Relaxed structures from a DFT study of these cases, among others:
- a bilayer of α-In2Se3 (fourfold side down) in AbBcA BaAcB stacking; sites lettered from the bottom, anions in capitals
- a bilayer of α-In2Se3 (fourfold side down) in AbBcA CbBaC stacking; sites lettered from the bottom, anions in capitals
- a bilayer of α-In2Se3 (fourfold side down) midway between AbBcA BaAcB and AbBcA CbBaC stacking; sites lettered from the bottom, anions in capitals
- a bilayer of α-In2Se3 (fourfold side down) in AbBcA AcCbA stacking; sites lettered from the bottom, anions in capitals
- a bilayer of α-In2Se3 (fourfold side down) sliding from AbBcA BaAcB to AbBcA CbBaC stacking; sites lettered from the bottom, anions in capitals
- a bilayer of α-In2Se3 (fourfold side down) with its upper layer shifted 1/6 of the cell's long diagonal from AbBcA AcCbA stacking; sites lettered from the bottom, anions in capitals
- a bilayer of α-In2Se3 (fourfold side down) with its upper layer shifted 5/12 of the cell's long diagonal from AbBcA AcCbA stacking; sites lettered from the bottom, anions in capitals
- a bilayer of α-In2Se3 (fourfold side down) with its upper layer shifted 7/12 of the cell's long diagonal from AbBcA AcCbA stacking; sites lettered from the bottom, anions in capitals

They can include metastable forms, forms that only their symmetry keeps from distorting, and reference structures, such as a clean host or a free molecule. Many lattices were held, and may come from another functional.

A free-standing sheet (4 In and 6 Se atoms), relaxed in r2SCAN+rVV10:
10
Lattice="3.4881 -2.0138 0 3.4881 2.0138 0 0 0 31" pbc="T T F"
Se 0 0 6.8
In 2.325 0 8.042
Se 2.325 0 10.554
In 4.651 0 12.237
Se 0 0 13.555
Se 0 0 17.447
In 4.651 0 18.69
Se 4.651 0 21.201
In 2.325 0 22.886
Se 0 0 24.202

A free-standing sheet (4 In and 6 Se atoms), relaxed in r2SCAN+rVV10 with the layers' lateral shift held:
10
Lattice="3.4881 -2.0138 0 3.4881 2.0138 0 0 0 31" pbc="T T F"
Se 0.144 0 7.1
In 2.476 0 8.344
Se 2.281 0 10.848
In 4.532 0 12.536
Se 6.844 0 13.853
Se 1.497 0 17.168
In 6.157 0 18.411
Se 5.664 0 20.877
In 3.215 0 22.581
Se 0.907 0 23.896

A free-standing sheet (4 In and 6 Se atoms), relaxed in r2SCAN+rVV10:
10
Lattice="3.4881 -2.0138 0 3.4881 2.0138 0 0 0 31" pbc="T T F"
Se 0 0 7.195
In 2.325 0 8.437
Se 2.325 0 10.949
In 4.651 0 12.631
Se 0 0 13.947
Se 2.325 0 17.055
In 0 0 18.295
Se 0 0 20.807
In 4.651 0 22.491
Se 2.325 0 23.808

A free-standing sheet (4 In and 6 Se atoms), relaxed in r2SCAN+rVV10 with the layers' lateral shift held:
10
Lattice="3.4881 -2.0138 0 3.4881 2.0138 0 0 0 31" pbc="T T F"
Se 6.913 0 7.169
In 2.259 0 8.411
Se 2.348 0 10.921
In 4.702 0 12.605
Se 0.056 0 13.921
Se 2.836 0 17.082
In 0.508 0 18.322
Se 0.612 0 20.832
In 5.29 0 22.517
Se 2.962 0 23.834

A free-standing sheet (4 In and 6 Se atoms), relaxed in r2SCAN+rVV10 with the layers' lateral shift held:
10
Lattice="3.4881 -2.0138 0 3.4881 2.0138 0 0 0 31" pbc="T T F"
Se 6.967 0 7.125
In 2.316 0 8.368
Se 2.327 0 10.88
In 4.657 0 12.562
Se 0.011 0 13.879
Se 3.479 0 17.124
In 1.15 0 18.364
Se 1.17 0 20.876
In 5.821 0 22.56
Se 3.495 0 23.877

A free-standing sheet (4 In and 6 Se atoms), relaxed in r2SCAN+rVV10 with the layers' lateral shift held:
10
Lattice="3.4881 -2.0138 0 3.4881 2.0138 0 0 0 31" pbc="T T F"
Se 0.047 0 7.166
In 2.374 0 8.409
Se 2.309 0 10.92
In 4.612 0 12.602
Se 6.936 0 13.919
Se 4.135 0 17.084
In 1.807 0 18.324
Se 1.718 0 20.834
In 6.342 0 22.519
Se 4.02 0 23.836

A free-standing sheet (4 In and 6 Se atoms), relaxed in r2SCAN+rVV10:
10
Lattice="3.4881 -2.0138 0 3.4881 2.0138 0 0 0 31" pbc="T T F"
Se 0 0 7.2
In 2.325 0 8.442
Se 2.325 0 10.954
In 4.651 0 12.635
Se 0 0 13.952
Se 4.651 0 17.051
In 2.325 0 18.29
Se 2.325 0 20.802
In 0 0 22.486
Se 4.651 0 23.802

A free-standing sheet (4 In and 6 Se atoms), relaxed in r2SCAN+rVV10 with the layers' lateral shift held:
10
Lattice="3.4881 -2.0138 0 3.4881 2.0138 0 0 0 31" pbc="T T F"
Se 6.83 0 7.03
In 2.173 0 8.273
Se 2.381 0 10.777
In 4.771 0 12.464
Se 0.123 0 13.781
Se 5.67 0 17.223
In 3.347 0 18.465
Se 3.544 0 20.969
In 1.279 0 22.658
Se 5.927 0 23.974

A free-standing sheet (4 In and 6 Se atoms), relaxed in rev-vdW-DF2:
10
Lattice="3.5131 -2.0283 0 3.5131 2.0283 0 0 0 31" pbc="T T F"
Se 0 0 6.783
In 2.342 0 8.045
Se 2.342 0 10.588
In 4.684 0 12.265
Se 0 0 13.609
Se 0 0 17.394
In 4.684 0 18.657
Se 4.684 0 21.201
In 2.342 0 22.881
Se 0 0 24.223

A free-standing sheet (4 In and 6 Se atoms), relaxed in rev-vdW-DF2 with the layers' lateral shift held:
10
Lattice="3.5131 -2.0283 0 3.5131 2.0283 0 0 0 31" pbc="T T F"
Se 7.009 0 7.323
In 2.324 0 8.59
Se 2.347 0 11.13
In 4.699 0 12.812
Se 0.016 0 14.152
Se 2.43 0 17.093
In 0.118 0 18.402
Se 5.309 0 20.347
In 2.486 0 22.236
Se 0.197 0 23.56

A free-standing sheet (4 In and 6 Se atoms), relaxed in rev-vdW-DF2:
10
Lattice="3.5131 -2.0283 0 3.5131 2.0283 0 0 0 31" pbc="T T F"
Se 0 0 7.189
In 2.342 0 8.449
Se 2.342 0 10.994
In 4.684 0 12.668
Se 0 0 14.012
Se 2.342 0 16.99
In 0 0 18.252
Se 0 0 20.797
In 4.684 0 22.476
Se 2.342 0 23.82

A free-standing sheet (4 In and 6 Se atoms), relaxed in rev-vdW-DF2 with the layers' lateral shift held:
10
Lattice="3.5131 -2.0283 0 3.5131 2.0283 0 0 0 31" pbc="T T F"
Se 6.959 0 7.153
In 2.272 0 8.414
Se 2.365 0 10.957
In 4.738 0 12.633
Se 0.06 0 13.978
Se 2.851 0 17.025
In 0.506 0 18.287
Se 0.62 0 20.831
In 5.332 0 22.512
Se 2.987 0 23.855

A free-standing sheet (4 In and 6 Se atoms), relaxed in rev-vdW-DF2 with the layers' lateral shift held:
10
Lattice="3.5131 -2.0283 0 3.5131 2.0283 0 0 0 31" pbc="T T F"
Se 7.01 0 7.12
In 2.325 0 8.381
Se 2.347 0 10.925
In 4.696 0 12.599
Se 0.017 0 13.945
Se 3.496 0 17.058
In 1.148 0 18.32
Se 1.183 0 20.865
In 5.87 0 22.544
Se 3.527 0 23.888

A free-standing sheet (4 In and 6 Se atoms), relaxed in rev-vdW-DF2 with the layers' lateral shift held:
10
Lattice="3.5131 -2.0283 0 3.5131 2.0283 0 0 0 31" pbc="T T F"
Se 0.052 0 7.153
In 2.396 0 8.414
Se 2.324 0 10.959
In 4.641 0 12.633
Se 6.981 0 13.98
Se 4.167 0 17.025
In 1.82 0 18.286
Se 1.73 0 20.831
In 6.387 0 22.512
Se 4.047 0 23.855

A free-standing sheet (4 In and 6 Se atoms), relaxed in rev-vdW-DF2:
10
Lattice="3.5131 -2.0283 0 3.5131 2.0283 0 0 0 31" pbc="T T F"
Se 0 0 7.194
In 2.342 0 8.455
Se 2.342 0 11.001
In 4.684 0 12.672
Se 0 0 14.019
Se 4.684 0 16.986
In 2.342 0 18.245
Se 2.342 0 20.791
In 0 0 22.47
Se 4.684 0 23.813

A free-standing sheet (4 In and 6 Se atoms), relaxed in rev-vdW-DF2 with the layers' lateral shift held:
10
Lattice="3.5131 -2.0283 0 3.5131 2.0283 0 0 0 31" pbc="T T F"
Se 6.848 0 7.032
In 2.157 0 8.294
Se 2.412 0 10.826
In 4.829 0 12.507
Se 0.149 0 13.852
Se 5.689 0 17.153
In 3.352 0 18.416
Se 3.577 0 20.952
In 1.304 0 22.637
Se 5.985 0 23.979

A free-standing sheet (4 In and 6 Se atoms), relaxed in optB86b-vdW:
10
Lattice="3.505 -2.0236 0 3.505 2.0236 0 0 0 31" pbc="T T F"
Se 0 0 6.782
In 2.337 0 8.048
Se 2.337 0 10.588
In 4.673 0 12.265
Se 0 0 13.612
Se 0 0 17.391
In 4.673 0 18.659
Se 4.673 0 21.199
In 2.337 0 22.88
Se 0 0 24.223

A free-standing sheet (4 In and 6 Se atoms), relaxed in optB86b-vdW with the layers' lateral shift held:
10
Lattice="3.505 -2.0236 0 3.505 2.0236 0 0 0 31" pbc="T T F"
Se 6.986 0 7.323
In 2.311 0 8.593
Se 2.346 0 11.13
In 4.693 0 12.812
Se 0.021 0 14.154
Se 2.435 0 17.096
In 0.127 0 18.408
Se 5.287 0 20.344
In 2.476 0 22.231
Se 0.19 0 23.558

A free-standing sheet (4 In and 6 Se atoms), relaxed in optB86b-vdW:
10
Lattice="3.505 -2.0236 0 3.505 2.0236 0 0 0 31" pbc="T T F"
Se 0 0 7.183
In 2.337 0 8.448
Se 2.337 0 10.99
In 4.673 0 12.664
Se 0 0 14.01
Se 2.337 0 16.992
In 0 0 18.257
Se 0 0 20.8
In 4.673 0 22.479
Se 2.337 0 23.825

A free-standing sheet (4 In and 6 Se atoms), relaxed in optB86b-vdW with the layers' lateral shift held:
10
Lattice="3.505 -2.0236 0 3.505 2.0236 0 0 0 31" pbc="T T F"
Se 6.939 0 7.151
In 2.263 0 8.416
Se 2.362 0 10.956
In 4.73 0 12.633
Se 0.063 0 13.98
Se 2.839 0 17.024
In 0.499 0 18.29
Se 0.622 0 20.83
In 5.324 0 22.511
Se 2.984 0 23.856

A free-standing sheet (4 In and 6 Se atoms), relaxed in optB86b-vdW with the layers' lateral shift held:
10
Lattice="3.505 -2.0236 0 3.505 2.0236 0 0 0 31" pbc="T T F"
Se 6.991 0 7.116
In 2.317 0 8.381
Se 2.343 0 10.922
In 4.687 0 12.597
Se 0.019 0 13.944
Se 3.482 0 17.059
In 1.14 0 18.325
Se 1.183 0 20.867
In 5.861 0 22.546
Se 3.523 0 23.891

A free-standing sheet (4 In and 6 Se atoms), relaxed in optB86b-vdW with the layers' lateral shift held:
10
Lattice="3.505 -2.0236 0 3.505 2.0236 0 0 0 31" pbc="T T F"
Se 0.055 0 7.149
In 2.394 0 8.414
Se 2.317 0 10.955
In 4.628 0 12.63
Se 6.963 0 13.979
Se 4.162 0 17.026
In 1.822 0 18.291
Se 1.723 0 20.832
In 6.368 0 22.513
Se 4.034 0 23.858

A free-standing sheet (4 In and 6 Se atoms), relaxed in optB86b-vdW:
10
Lattice="3.505 -2.0236 0 3.505 2.0236 0 0 0 31" pbc="T T F"
Se 0 0 7.189
In 2.337 0 8.454
Se 2.337 0 10.996
In 4.673 0 12.669
Se 0 0 14.018
Se 4.673 0 16.988
In 2.337 0 18.251
Se 2.337 0 20.793
In 0 0 22.472
Se 4.673 0 23.818

A free-standing sheet (4 In and 6 Se atoms), relaxed in optB86b-vdW with the layers' lateral shift held:
10
Lattice="3.505 -2.0236 0 3.505 2.0236 0 0 0 31" pbc="T T F"
Se 6.801 0 7.037
In 2.119 0 8.304
Se 2.422 0 10.828
In 4.842 0 12.512
Se 0.173 0 13.858
Se 5.668 0 17.147
In 3.336 0 18.413
Se 3.574 0 20.945
In 1.307 0 22.63
Se 5.977 0 23.974

A free-standing sheet (4 In and 6 Se atoms), relaxed in LDA:
10
Lattice="3.4482 -1.9908 0 3.4482 1.9908 0 0 0 31" pbc="T T F"
Se 0 0 6.93
In 2.299 0 8.17
Se 2.299 0 10.673
In 4.598 0 12.312
Se 0 0 13.637
Se 0 0 17.366
In 4.598 0 18.61
Se 4.598 0 21.114
In 2.299 0 22.756
Se 0 0 24.077

A free-standing sheet (4 In and 6 Se atoms), relaxed in LDA with the layers' lateral shift held:
10
Lattice="3.4482 -1.9908 0 3.4482 1.9908 0 0 0 31" pbc="T T F"
Se 0.136 0 7.222
In 2.439 0 8.462
Se 2.256 0 10.959
In 4.489 0 12.601
Se 6.771 0 13.927
Se 1.382 0 17.085
In 5.981 0 18.329
Se 5.64 0 20.812
In 3.263 0 22.463
Se 0.975 0 23.783

A free-standing sheet (4 In and 6 Se atoms), relaxed in LDA:
10
Lattice="3.4482 -1.9908 0 3.4482 1.9908 0 0 0 31" pbc="T T F"
Se 0 0 7.37
In 2.299 0 8.609
Se 2.299 0 11.113
In 4.598 0 12.75
Se 0 0 14.076
Se 2.299 0 16.926
In 0 0 18.17
Se 0 0 20.675
In 4.598 0 22.317
Se 2.299 0 23.638

A free-standing sheet (4 In and 6 Se atoms), relaxed in LDA with the layers' lateral shift held:
10
Lattice="3.4482 -1.9908 0 3.4482 1.9908 0 0 0 31" pbc="T T F"
Se 6.833 0 7.337
In 2.234 0 8.576
Se 2.321 0 11.08
In 4.647 0 12.718
Se 0.056 0 14.045
Se 2.805 0 16.959
In 0.503 0 18.203
Se 0.607 0 20.707
In 5.227 0 22.349
Se 2.927 0 23.671

A free-standing sheet (4 In and 6 Se atoms), relaxed in LDA with the layers' lateral shift held:
10
Lattice="3.4482 -1.9908 0 3.4482 1.9908 0 0 0 31" pbc="T T F"
Se 6.872 0 7.298
In 2.274 0 8.537
Se 2.307 0 11.041
In 4.616 0 12.677
Se 0.023 0 14.005
Se 3.422 0 16.999
In 1.118 0 18.242
Se 1.165 0 20.747
In 5.769 0 22.389
Se 3.469 0 23.71

A free-standing sheet (4 In and 6 Se atoms), relaxed in LDA with the layers' lateral shift held:
10
Lattice="3.4482 -1.9908 0 3.4482 1.9908 0 0 0 31" pbc="T T F"
Se 0.042 0 7.336
In 2.342 0 8.574
Se 2.284 0 11.079
In 4.563 0 12.715
Se 6.86 0 14.044
Se 4.078 0 16.961
In 1.774 0 18.204
Se 1.703 0 20.708
In 6.279 0 22.351
Se 3.982 0 23.673

A free-standing sheet (4 In and 6 Se atoms), relaxed in LDA:
10
Lattice="3.4482 -1.9908 0 3.4482 1.9908 0 0 0 31" pbc="T T F"
Se 0 0 7.379
In 2.299 0 8.618
Se 2.299 0 11.123
In 4.598 0 12.757
Se 0 0 14.087
Se 4.598 0 16.918
In 2.299 0 18.16
Se 2.299 0 20.666
In 0 0 22.307
Se 4.598 0 23.629

A free-standing sheet (4 In and 6 Se atoms), relaxed in LDA with the layers' lateral shift held:
10
Lattice="3.4482 -1.9908 0 3.4482 1.9908 0 0 0 31" pbc="T T F"
Se 6.794 0 7.154
In 2.194 0 8.393
Se 2.336 0 10.894
In 4.679 0 12.533
Se 0.089 0 13.86
Se 5.637 0 17.145
In 3.342 0 18.388
Se 3.493 0 20.889
In 1.236 0 22.533
Se 5.832 0 23.855

A free-standing sheet (4 In and 6 Se atoms), relaxed in r2SCAN+rVV10 with the layers' lateral shift held:
10
Lattice="3.4881 -2.0138 0 3.4881 2.0138 0 0 0 31" pbc="T T F"
Se 3.478 1.912 7.099
In 2.315 -0.107 8.342
Se 2.326 0.035 10.849
In 4.658 0.085 12.535
Se 3.5 -1.924 13.852
Se 3.46 0.372 17.151
In 1.131 0.37 18.393
Se 1.178 0.559 20.897
In 5.836 0.611 22.585
Se 3.509 0.605 23.901
